Relaxed structures from a DFT study of Zn on Hf's site near the interface of amorphous HfO2 on amorphous InGaZn4O7

They can include metastable forms and reference structures, such as a clean host or a free molecule. Learned potentials proposed many of the starting structures, and made any amorphous part.

A periodic cell (Ga11Hf39In11O157Zn45, charge +3, net moment 1 μB), relaxed in r2SCAN:
263
Lattice="11 0 0 0 11 0 0 0 26.5684" pbc="T T T"
O 4.389 8.609 0.13
O 10.939 7.101 0.555
O 2.939 6.477 0.666
In 1.445 2.508 0.828
O 9.69 9.472 0.897
O 6.687 8.921 1.011
Zn 0.123 10.779 1.033
Zn 7.326 7.081 1.156
O 6.167 5.527 1.342
Zn 5.973 1.762 1.42
O 1.871 9.962 1.36
O 1.293 4.465 1.463
Zn 2.86 8.353 1.472
O 5.197 10.957 1.492
In 7.979 10.466 1.637
O 10.844 1.56 2.002
Zn 4.412 6.011 1.992
Zn 3.317 0.056 2.076
Zn 10.151 7.905 2.199
O 7.796 1.427 2.291
O 2.631 1.837 2.438
O 5.373 3.211 2.511
O 8.868 4.111 2.685
Zn 6.901 4.327 2.726
Zn 5.462 9.176 2.659
Ga 9.294 2.351 2.779
O 8.401 7.246 2.776
O 4.213 7.773 2.885
Zn 1.45 5.163 3.214
O 3.448 5.388 3.608
O 0.095 6.502 3.631
O 7.041 9.964 3.602
Zn 0.981 1.827 3.689
In 3.723 3.199 3.724
O 10.248 9.166 3.913
O 4.039 10.507 3.919
In 9.016 5.715 4.13
Zn 5.799 0.277 4.402
O 1.706 3.51 4.413
O 9.961 1.859 4.505
O 2.183 8.343 4.543
O 7.053 4.872 4.62
Zn 8.223 8.776 4.597
Ga 3.586 6.996 4.654
Zn 10.173 10.931 4.737
Ga 0.399 7.943 4.758
O 1.305 0.291 5.042
O 5.029 2.064 5.007
Ga 2.766 10.018 5.116
Zn 6.381 3.347 5.516
O 8.243 7.183 5.675
O 5.05 7.379 5.708
Zn 1.039 4.688 5.899
O 10.035 4.958 5.85
Zn 9.569 3.059 6.105
Zn 6.504 6.13 6.118
O 8.87 10.333 6.071
O 2.399 6.097 6.227
O 6.009 10.846 6.375
Ga 1.194 1.359 6.595
O 0.079 7.899 6.559
O 7.775 2.406 6.711
Zn 4.698 1.321 6.774
Zn 5.362 8.976 6.76
O 3.318 9.496 6.835
Ga 7.701 0.491 6.921
O 0.477 3.006 6.897
O 5.331 4.495 6.878
O 2.865 1.138 7.33
In 9.443 6.561 7.337
Zn 10.237 9.548 7.361
Zn 3.692 5.298 7.489
Zn 1.987 7.667 7.53
O 0.036 0.339 7.616
O 7.579 5.552 7.981
In 6.559 3.678 8.449
O 6.339 8.359 8.383
Ga 2.673 10.475 8.399
O 5.22 2.03 8.518
O 7.701 0.285 8.731
Zn 0.601 3.858 8.709
O 10.639 5.535 8.727
O 9.398 8.386 8.736
O 1.419 9.132 8.74
O 3.48 6.928 8.844
O 2.573 4.169 8.88
Zn 3.301 2.382 9.191
Ga 0.185 0.923 9.374
Zn 4.622 8.396 9.476
Zn 5.748 0.543 9.63
In 6.713 6.496 9.642
O 4.168 10.286 9.578
O 2.002 0.798 9.711
O 10.566 2.577 9.76
In 7.742 9.373 9.792
O 5.327 4.915 10.039
In 10.96 8.926 10.275
O 10.086 10.849 10.337
Zn 8.311 1.395 10.372
O 7.342 3.128 10.424
In 3.275 5.527 10.433
Ga 10.282 5.881 10.472
O 8.423 6.11 10.891
O 6.026 8.055 10.91
O 0.574 7.075 10.986
O 6.945 0.006 11.084
O 4.011 2.137 11.051
Zn 5.544 3.359 11.373
In 3.171 0.084 11.45
O 8.956 8.862 11.516
Zn 8.435 4.244 11.63
Zn 10.825 2.579 11.744
O 10.441 4.508 11.722
O 1.57 9.711 11.837
O 2.309 4.629 12.106
O 3.729 6.905 12.128
Zn 2.047 7.882 12.091
Zn 9.397 10.636 12.218
O 9.109 1.607 12.27
O 1.17 1.507 12.541
Zn 2.686 2.714 12.463
Zn 8.247 7.379 12.514
Ga 5.119 8.065 12.616
O 4.632 9.906 12.575
Zn 6.366 10.843 12.908
Zn 0.629 5.364 13.096
O 5.178 4.062 13.183
O 3.751 1.034 13.483
O 6.501 7.097 13.464
Zn 1.007 10.849 13.503
O 8.209 4.116 13.575
Zn 3.55 5.19 13.569
O 1.318 7.191 13.748
O 6.552 1.647 13.77
Ga 8.299 2.274 13.819
O 9.497 6.667 13.852
O 10.194 10.037 13.922
Zn 6.525 5.136 14.002
Zn 10.645 8.147 14.242
O 7.121 9.644 14.308
O 2.992 3.1 14.392
Hf 4.883 2.357 14.732
O 0.039 4.29 14.657
O 4.466 8.357 14.669
Zn 4.066 10.374 14.657
O 2.085 10.019 14.93
O 9.28 1.476 15.157
Zn 1.279 2.99 15.32
Hf 9.368 5.218 15.26
Hf 2.544 7.844 15.291
O 3.127 5.907 15.35
Hf 8.689 10.358 15.376
Hf 6.559 7.874 15.524
O 7.315 5.936 15.65
O 4.779 0.752 16.015
O 5.215 3.892 16.014
O 0.56 8.19 16.073
O 8.53 8.395 16.12
O 8.255 3.771 16.218
O 0.895 1.337 16.339
O 7.526 0.492 16.585
O 10.166 10.213 16.84
Hf 1.273 10.301 16.891
O 2.066 3.618 17.029
O 5.324 6.569 16.982
O 5.882 9.118 17.003
Hf 8.798 2.078 17.142
Hf 3.561 4.912 17.092
O 9.866 5.979 17.088
O 2.898 8.785 17.089
Hf 6.685 4.724 17.37
Hf 10.163 7.928 17.513
Hf 5.817 0.094 17.668
O 2.133 0.688 18.104
O 10.264 3.416 18.131
Hf 4.46 7.978 18.157
O 10.157 0.904 18.317
O 7.297 2.83 18.285
Hf 1.03 2.394 18.398
O 3.008 6.321 18.448
O 4.948 4.301 18.514
O 0.527 9.23 18.587
O 7.719 5.858 18.759
O 8.813 8.575 18.945
O 4.659 9.912 18.945
O 7.405 0.195 19.05
O 5.107 1.523 19.22
Hf 9.591 5.095 19.218
O 0.186 6.697 19.253
O 2.265 3.775 19.479
Hf 9.225 10.528 19.619
O 5.6 7.421 19.814
Hf 4.192 3.268 20.084
Hf 1.794 5.655 20.168
Hf 7.178 1.99 20.259
Hf 7.641 7.598 20.278
O 0.595 1.963 20.436
O 8.613 3.631 20.396
Hf 1.086 8.829 20.422
O 2.381 10.362 20.575
Hf 4.368 10.981 20.577
O 8.942 1.134 20.801
O 10.909 4.651 20.788
O 2.644 7.571 20.822
O 8.919 6.327 21.027
O 10.813 10.324 21.027
O 5.909 3.393 21.133
O 3.361 1.681 21.194
O 3.64 5.088 21.24
O 8.309 9.476 21.285
O 6.166 0.517 21.45
Hf 10.012 2.729 21.542
Hf 4.685 7.284 21.66
Hf 1.57 0.791 21.805
O 4.706 9.403 21.863
O 10.954 7.91 22.028
O 6.694 7.932 22.155
O 1.384 5.841 22.361
Hf 10.193 5.876 22.549
O 5.818 5.836 22.668
Hf 6.596 9.981 22.667
O 7.895 2.501 22.753
O 10.84 1.166 22.94
O 1.772 3.168 22.934
Hf 9.94 9.767 22.86
Hf 6.536 3.998 22.985
O 1.478 9.701 22.987
O 10.325 3.897 23.215
Hf 2.961 4.639 23.159
O 3.611 7.21 23.384
Hf 1.588 7.667 23.396
O 4.634 3.443 23.63
O 8.279 5.371 23.62
O 8.308 10.784 23.561
O 8.9 8.12 23.732
O 2.413 0.907 23.758
Hf 7.095 7.049 24.089
O 5.734 0.571 24.243
Hf 0.545 2.458 24.477
O 0.014 6.709 24.49
O 6.083 8.868 24.499
Hf 7.774 1.385 24.644
Hf 4.034 1.817 24.775
O 10.732 9.682 24.8
Zn 9.13 4.044 24.904
O 2.492 5.61 24.886
Hf 1.809 10.397 25.009
O 9.527 2.102 25.149
O 7.118 3.446 25.052
O 2.174 8.391 25.221
O 5.607 6.086 25.276
Hf 3.905 7.123 25.488
O 2.442 2.857 25.575
O 0.011 4.072 25.737
Hf 9.857 8.07 25.659
O 3.66 0.02 25.777
O 0.798 0.88 26.02
O 8.12 7.107 25.957
Hf 5.544 10.163 26.032
O 7.304 0.288 26.323
O 5.196 2.594 26.349
Zn 5.908 4.42 26.3
Hf 1.094 5.637 26.406

A periodic cell (Ga11Hf39In11O157Zn45, charge +4), relaxed in r2SCAN:
263
Lattice="11 0 0 0 11 0 0 0 26.5684" pbc="T T T"
O 4.403 8.627 0.139
O 10.946 7.128 0.563
O 2.951 6.495 0.675
In 1.427 2.539 0.861
O 9.7 9.493 0.902
O 6.722 8.946 0.979
Zn 7.335 7.108 1.144
Zn 0.124 10.799 1.051
O 6.176 5.54 1.33
O 1.891 9.997 1.313
Zn 5.932 1.804 1.45
O 1.28 4.497 1.485
Zn 2.865 8.377 1.468
O 5.195 10.995 1.503
In 7.979 10.489 1.638
O 10.833 1.575 2.028
Zn 4.413 6.017 1.991
Zn 3.323 0.083 2.091
Zn 10.145 7.918 2.2
O 7.776 1.447 2.302
O 2.62 1.861 2.465
O 5.378 3.263 2.562
Zn 5.492 9.165 2.587
O 8.863 4.127 2.701
Zn 6.908 4.373 2.733
Ga 9.276 2.359 2.795
O 8.397 7.252 2.796
O 4.22 7.792 2.888
Zn 1.453 5.183 3.235
O 3.448 5.408 3.621
O 7.037 9.962 3.601
Zn 0.97 1.841 3.713
O 0.089 6.511 3.652
In 3.709 3.216 3.75
O 10.237 9.166 3.925
O 4.003 10.542 3.938
In 9.037 5.72 4.141
Zn 5.776 0.251 4.396
O 1.694 3.528 4.436
O 9.939 1.869 4.523
O 7.066 4.876 4.638
Ga 3.601 7.026 4.64
O 2.18 8.349 4.552
Zn 8.203 8.748 4.562
Zn 10.148 10.937 4.734
Ga 0.397 7.953 4.772
O 5.024 2.067 5.012
O 1.276 0.293 5.055
Ga 2.747 10.03 5.129
Zn 6.384 3.335 5.504
O 8.226 7.183 5.692
O 5.054 7.375 5.723
Zn 1.032 4.69 5.923
O 10.028 4.965 5.876
Zn 9.559 3.062 6.12
Zn 6.509 6.123 6.138
O 8.851 10.345 6.076
O 2.381 6.101 6.256
O 5.989 10.848 6.383
Ga 1.178 1.351 6.611
O 0.071 7.913 6.577
O 7.759 2.415 6.731
Zn 4.677 1.32 6.769
Zn 5.355 8.978 6.767
O 3.304 9.491 6.845
Ga 7.679 0.496 6.926
O 0.458 2.997 6.913
O 5.342 4.513 6.874
O 2.852 1.136 7.344
In 9.445 6.558 7.357
Zn 10.188 9.556 7.355
Zn 3.693 5.3 7.495
Zn 1.977 7.651 7.547
O 0.059 0.304 7.647
O 7.576 5.552 7.987
O 6.334 8.35 8.39
Ga 2.672 10.465 8.407
O 5.203 2.038 8.518
In 6.568 3.666 8.451
O 7.686 0.283 8.737
Zn 0.61 3.862 8.714
O 9.388 8.383 8.738
O 10.646 5.537 8.751
O 1.461 9.093 8.799
O 2.579 4.156 8.882
O 3.481 6.902 8.852
Zn 3.288 2.367 9.204
Ga 0.199 0.913 9.396
Zn 4.608 8.375 9.474
Zn 5.735 0.543 9.619
O 4.171 10.271 9.587
O 2.013 0.774 9.733
In 6.716 6.481 9.662
O 10.594 2.574 9.771
In 7.722 9.364 9.797
O 5.335 4.895 10.041
In 10.945 8.906 10.269
O 10.08 10.836 10.331
Zn 8.288 1.371 10.396
O 7.353 3.119 10.426
In 3.278 5.498 10.446
Ga 10.296 5.879 10.499
O 8.434 6.107 10.903
O 5.995 8.028 10.91
O 0.583 7.08 11.008
O 4.022 2.12 11.059
O 6.913 10.989 11.076
Zn 5.559 3.346 11.379
In 3.184 0.037 11.461
O 8.947 8.85 11.51
Zn 8.431 4.247 11.644
Zn 10.806 2.584 11.745
O 10.447 4.505 11.745
O 1.549 9.736 11.915
O 2.324 4.514 12.1
O 3.692 6.858 12.133
Zn 2.025 7.9 12.154
Zn 9.471 10.619 12.213
O 9.104 1.585 12.272
O 1.158 1.501 12.488
Zn 2.748 2.63 12.547
Zn 8.279 7.373 12.551
Ga 5.118 7.984 12.627
O 4.644 9.835 12.591
Zn 6.39 10.796 12.906
Zn 0.645 5.279 13.141
O 5.184 4.02 13.19
O 6.524 7.038 13.442
O 3.675 1.008 13.455
O 8.215 4.097 13.577
Zn 3.536 5.122 13.603
Zn 1.06 10.976 13.683
O 6.522 1.618 13.761
Ga 8.266 2.259 13.816
O 1.355 7.067 13.758
O 9.515 6.659 13.895
O 10.227 9.992 13.875
Zn 6.534 5.097 13.998
Zn 10.72 8.115 14.243
O 7.135 9.597 14.273
O 2.975 3.196 14.409
Zn 4.086 10.296 14.556
Hf 4.841 2.296 14.727
O 0.026 4.237 14.698
O 4.505 8.256 14.665
O 2.173 9.764 14.797
O 9.224 1.463 15.163
Zn 1.223 2.838 15.284
Hf 9.374 5.216 15.322
Hf 2.56 7.725 15.346
Hf 8.716 10.341 15.342
O 1.07 0.939 15.443
O 3.149 5.798 15.401
Hf 6.535 7.839 15.522
O 7.3 5.907 15.641
O 4.757 0.654 15.964
O 5.167 3.793 16.051
O 0.623 8.031 16.087
O 8.469 8.377 16.125
O 8.239 3.777 16.24
O 7.526 0.445 16.59
O 10.235 10.082 16.622
Hf 1.289 10.287 16.763
O 1.958 3.427 16.975
O 5.337 6.54 17.001
O 5.857 9.087 17.003
Hf 3.478 4.748 17.121
O 9.85 6.034 17.131
O 2.895 8.783 17.102
Hf 8.749 2.068 17.171
Hf 6.65 4.735 17.377
Hf 10.104 8.038 17.439
Hf 5.808 0.054 17.656
O 1.894 0.753 17.94
O 10.261 3.524 18.096
Hf 4.449 7.938 18.167
O 10.136 1.049 18.316
O 7.254 2.831 18.297
O 2.978 6.268 18.372
Hf 0.913 2.375 18.54
O 4.918 4.281 18.526
O 0.382 9.377 18.586
O 7.702 5.852 18.763
O 8.793 8.644 18.933
O 7.442 0.217 19.024
O 4.668 9.889 18.95
O 5.078 1.5 19.208
Hf 9.588 5.147 19.209
O 0.268 6.825 19.343
O 2.289 3.799 19.375
Hf 9.337 10.592 19.566
O 5.619 7.431 19.815
Hf 4.187 3.246 20.102
Hf 1.833 5.688 20.142
Hf 7.186 1.986 20.247
Hf 7.653 7.66 20.273
Hf 1.058 8.789 20.347
O 8.631 3.64 20.368
O 0.608 1.987 20.527
O 2.373 10.343 20.549
Hf 4.349 10.97 20.566
O 2.715 7.597 20.695
O 8.95 1.136 20.823
O 10.928 4.676 20.777
O 8.954 6.385 20.994
O 10.851 10.337 21.039
O 5.911 3.384 21.129
O 3.339 1.67 21.209
O 3.636 5.071 21.222
O 8.33 9.518 21.291
O 6.169 0.525 21.428
Hf 9.987 2.745 21.577
Hf 4.693 7.345 21.654
Hf 1.576 0.729 21.851
O 4.715 9.427 21.881
O 10.969 7.979 22.056
O 6.712 7.96 22.15
O 1.41 5.921 22.338
Hf 10.232 5.922 22.505
O 7.935 2.544 22.724
O 5.824 5.868 22.653
Hf 6.621 10.015 22.666
Hf 9.92 9.835 22.858
O 10.834 1.167 22.963
O 1.765 3.264 22.979
Hf 6.541 4.034 22.961
O 1.584 9.758 23.025
O 10.342 3.935 23.223
Hf 2.987 4.716 23.164
O 3.596 7.214 23.368
Hf 1.576 7.727 23.433
O 8.314 5.434 23.547
O 4.642 3.492 23.643
O 8.303 10.854 23.567
O 2.367 1.001 23.809
O 8.875 8.208 23.76
Hf 7.115 7.085 24.106
O 5.754 0.632 24.244
Hf 0.574 2.476 24.494
O 0.006 6.743 24.487
O 6.086 8.898 24.494
Hf 7.751 1.431 24.674
Hf 4.058 1.884 24.841
O 10.769 9.691 24.779
Zn 9.131 4.085 24.863
O 2.489 5.647 24.901
O 7.175 3.526 25.003
O 9.535 2.154 25.143
Hf 1.836 10.435 25.054
O 5.616 6.11 25.272
O 2.19 8.417 25.251
Hf 3.91 7.147 25.493
O 2.437 2.897 25.624
O 0.01 4.1 25.743
Hf 9.863 8.102 25.66
O 3.691 0.045 25.763
O 8.153 7.071 25.944
O 0.789 0.913 26.047
Hf 5.568 10.178 26.05
O 7.33 0.314 26.321
Zn 5.931 4.424 26.275
O 5.198 2.615 26.381
Hf 1.093 5.657 26.419

A periodic cell (Ga11Hf39In11O157Zn45), relaxed in r2SCAN:
263
Lattice="11 0 0 0 11 0 0 0 26.5684" pbc="T T T"
O 4.397 8.614 0.148
O 10.956 7.111 0.554
O 2.955 6.481 0.678
In 1.443 2.514 0.85
O 6.768 8.95 0.931
O 9.716 9.482 0.875
Zn 0.147 10.777 1.05
Zn 7.345 7.092 1.118
O 6.176 5.534 1.323
Zn 5.912 1.783 1.441
O 1.878 9.966 1.412
O 1.294 4.476 1.478
Zn 2.869 8.361 1.473
O 5.181 10.972 1.513
In 7.993 10.485 1.611
O 10.841 1.561 2.024
Zn 4.426 6.001 1.985
Zn 3.329 0.06 2.124
Zn 10.147 7.907 2.18
O 7.788 1.426 2.316
O 2.619 1.848 2.467
Zn 5.537 9.126 2.526
O 5.378 3.238 2.565
O 8.883 4.108 2.691
Zn 6.912 4.352 2.714
Ga 9.286 2.345 2.793
O 8.412 7.237 2.78
O 4.24 7.785 2.889
Zn 1.465 5.166 3.225
O 3.45 5.402 3.618
O 0.102 6.492 3.637
O 7.044 9.943 3.587
Zn 0.978 1.826 3.707
In 3.725 3.198 3.747
O 10.253 9.165 3.9
O 3.99 10.561 3.974
In 9.021 5.71 4.13
Zn 5.782 0.226 4.382
O 1.708 3.514 4.433
O 9.953 1.856 4.524
Zn 8.214 8.736 4.549
O 7.066 4.865 4.632
Ga 3.613 7.024 4.623
O 2.184 8.34 4.558
Ga 0.395 7.94 4.748
Zn 10.15 10.922 4.747
O 5.032 2.047 5.021
O 1.267 0.276 5.059
Ga 2.746 10.021 5.147
Zn 6.377 3.337 5.498
O 8.243 7.179 5.678
O 5.044 7.362 5.729
Zn 1.031 4.694 5.909
O 10.027 4.949 5.857
Zn 9.559 3.053 6.117
Zn 6.507 6.117 6.12
O 8.866 10.316 6.084
O 2.386 6.087 6.252
O 6.006 10.828 6.374
O 0.064 7.882 6.543
Ga 1.176 1.354 6.603
O 7.766 2.394 6.724
Zn 4.691 1.299 6.774
Zn 5.365 8.966 6.768
Ga 7.695 0.472 6.928
O 0.474 3.007 6.901
O 5.319 4.469 6.88
O 3.319 9.471 6.852
O 2.85 1.105 7.317
In 9.432 6.559 7.338
Zn 10.258 9.536 7.372
Zn 3.693 5.293 7.49
Zn 1.991 7.659 7.513
O 10.983 0.366 7.607
O 7.569 5.536 7.989
In 6.541 3.655 8.447
O 6.334 8.348 8.392
Ga 2.662 10.458 8.412
O 5.197 2.004 8.527
O 7.673 0.271 8.738
Zn 0.608 3.855 8.708
O 10.607 5.504 8.727
O 9.397 8.366 8.733
O 1.355 9.145 8.661
O 2.573 4.149 8.877
O 3.468 6.918 8.861
Zn 3.283 2.359 9.217
Ga 0.164 0.919 9.368
Zn 4.617 8.384 9.495
O 4.131 10.261 9.601
Zn 5.691 0.522 9.666
O 1.98 0.791 9.701
In 6.715 6.473 9.655
O 10.572 2.581 9.759
In 7.747 9.361 9.795
O 5.32 4.891 10.029
In 10.985 8.899 10.281
O 10.055 10.831 10.299
Zn 8.27 1.363 10.394
O 7.333 3.113 10.424
In 3.264 5.497 10.442
Ga 10.28 5.854 10.48
O 8.425 6.092 10.906
O 6.019 8.021 10.909
O 0.598 7.023 10.955
O 4.002 2.109 11.062
O 6.909 10.981 11.086
Zn 5.534 3.335 11.377
In 3.069 0.057 11.523
O 8.963 8.839 11.503
Zn 8.425 4.228 11.645
Zn 10.832 2.571 11.733
O 10.436 4.491 11.744
O 1.549 9.619 11.701
O 2.298 4.559 12.091
O 3.737 6.834 12.137
Zn 2.07 7.857 12.096
Zn 9.488 10.624 12.192
O 9.106 1.602 12.26
O 1.186 1.461 12.473
Zn 2.726 2.668 12.555
Zn 8.274 7.378 12.551
Ga 5.121 8.005 12.625
O 4.605 9.824 12.555
Zn 6.329 10.808 12.91
Zn 0.633 5.326 13.125
O 5.174 4.033 13.174
O 6.516 7.046 13.448
O 3.704 1.007 13.484
O 8.208 4.108 13.581
Zn 3.525 5.151 13.596
O 6.515 1.634 13.75
O 1.363 7.126 13.73
Ga 8.261 2.266 13.808
Zn 0.927 0.181 13.902
O 9.525 6.692 13.895
O 10.222 10.034 13.867
Zn 6.518 5.094 14.014
Zn 10.74 8.165 14.229
O 7.123 9.608 14.258
O 2.971 3.242 14.425
Zn 4.05 10.329 14.57
Hf 4.818 2.303 14.715
O 0.036 4.304 14.71
O 4.5 8.306 14.679
O 2.122 9.855 14.86
O 9.227 1.472 15.142
Hf 9.376 5.253 15.332
Hf 2.531 7.807 15.343
Hf 8.701 10.352 15.335
Zn 1.247 2.945 15.357
O 3.15 5.875 15.383
Hf 6.513 7.85 15.52
O 7.298 5.918 15.645
O 0.958 1.079 15.676
O 4.769 0.708 16.009
O 5.2 3.836 16.018
O 0.617 7.984 16.093
O 8.441 8.388 16.118
O 8.269 3.789 16.245
O 7.538 0.457 16.582
O 10.237 10.061 16.578
Hf 1.279 10.376 16.845
O 2.033 3.491 17.045
O 5.329 6.552 17
O 5.859 9.103 17.004
Hf 3.532 4.818 17.078
O 9.833 6.065 17.142
O 2.881 8.798 17.143
Hf 8.79 2.068 17.169
Hf 6.673 4.714 17.38
Hf 10.086 8.077 17.414
Hf 5.838 0.076 17.668
O 1.967 0.75 18.082
O 10.293 3.551 18.087
Hf 4.447 7.957 18.171
O 10.159 1.052 18.312
O 7.278 2.823 18.292
O 3.009 6.264 18.402
Hf 0.941 2.384 18.546
O 4.929 4.271 18.513
O 0.339 9.411 18.602
O 7.697 5.833 18.761
O 8.777 8.658 18.927
O 7.46 0.23 19.039
O 4.693 9.897 18.956
O 5.097 1.504 19.218
Hf 9.59 5.14 19.201
O 0.307 6.851 19.366
O 2.275 3.778 19.476
Hf 9.353 10.613 19.56
O 5.624 7.441 19.819
Hf 4.199 3.242 20.096
Hf 1.844 5.682 20.16
Hf 7.202 1.974 20.274
Hf 7.659 7.685 20.289
Hf 1.048 8.768 20.348
O 8.64 3.633 20.366
O 0.6 1.982 20.533
O 2.378 10.323 20.549
Hf 4.351 10.965 20.57
O 2.717 7.599 20.715
O 8.961 1.115 20.848
O 10.921 4.688 20.777
O 8.965 6.403 20.973
O 10.862 10.329 21.048
O 5.914 3.389 21.131
O 3.344 1.661 21.207
O 3.662 5.096 21.229
O 8.339 9.508 21.297
O 6.16 0.52 21.442
Hf 9.983 2.738 21.58
Hf 4.695 7.326 21.659
Hf 1.579 0.718 21.838
O 4.707 9.425 21.886
O 10.967 7.975 22.062
O 6.704 7.967 22.16
O 1.418 5.914 22.341
Hf 10.225 5.902 22.496
O 7.917 2.536 22.707
O 5.805 5.862 22.666
Hf 6.593 10.023 22.699
Hf 9.891 9.842 22.846
O 10.842 1.152 22.957
O 1.783 3.266 22.976
Hf 6.563 4.036 22.979
O 1.631 9.737 23.014
O 10.339 3.927 23.22
Hf 3.005 4.7 23.164
O 3.6 7.236 23.378
Hf 1.576 7.72 23.43
O 8.309 5.447 23.495
O 4.651 3.472 23.645
O 8.289 10.857 23.572
O 2.356 0.996 23.8
O 8.862 8.219 23.765
Hf 7.112 7.065 24.098
O 5.743 0.594 24.243
Hf 0.573 2.468 24.479
O 0.002 6.723 24.48
O 6.073 8.878 24.51
Hf 7.768 1.466 24.671
O 10.776 9.672 24.748
Hf 4.065 1.871 24.851
Zn 9.151 4.104 24.893
O 2.499 5.64 24.898
O 7.187 3.543 24.999
Hf 1.839 10.424 25.024
O 9.554 2.104 25.126
O 5.61 6.104 25.271
O 2.169 8.402 25.262
Hf 3.918 7.151 25.494
O 2.421 2.889 25.61
Hf 9.865 8.085 25.643
O 0.008 4.093 25.748
O 3.677 0.017 25.76
O 8.187 7.012 25.919
O 0.808 0.881 26.053
Hf 5.571 10.169 26.067
O 7.312 0.352 26.326
Zn 5.918 4.395 26.277
O 5.142 2.591 26.381
Hf 1.103 5.642 26.411
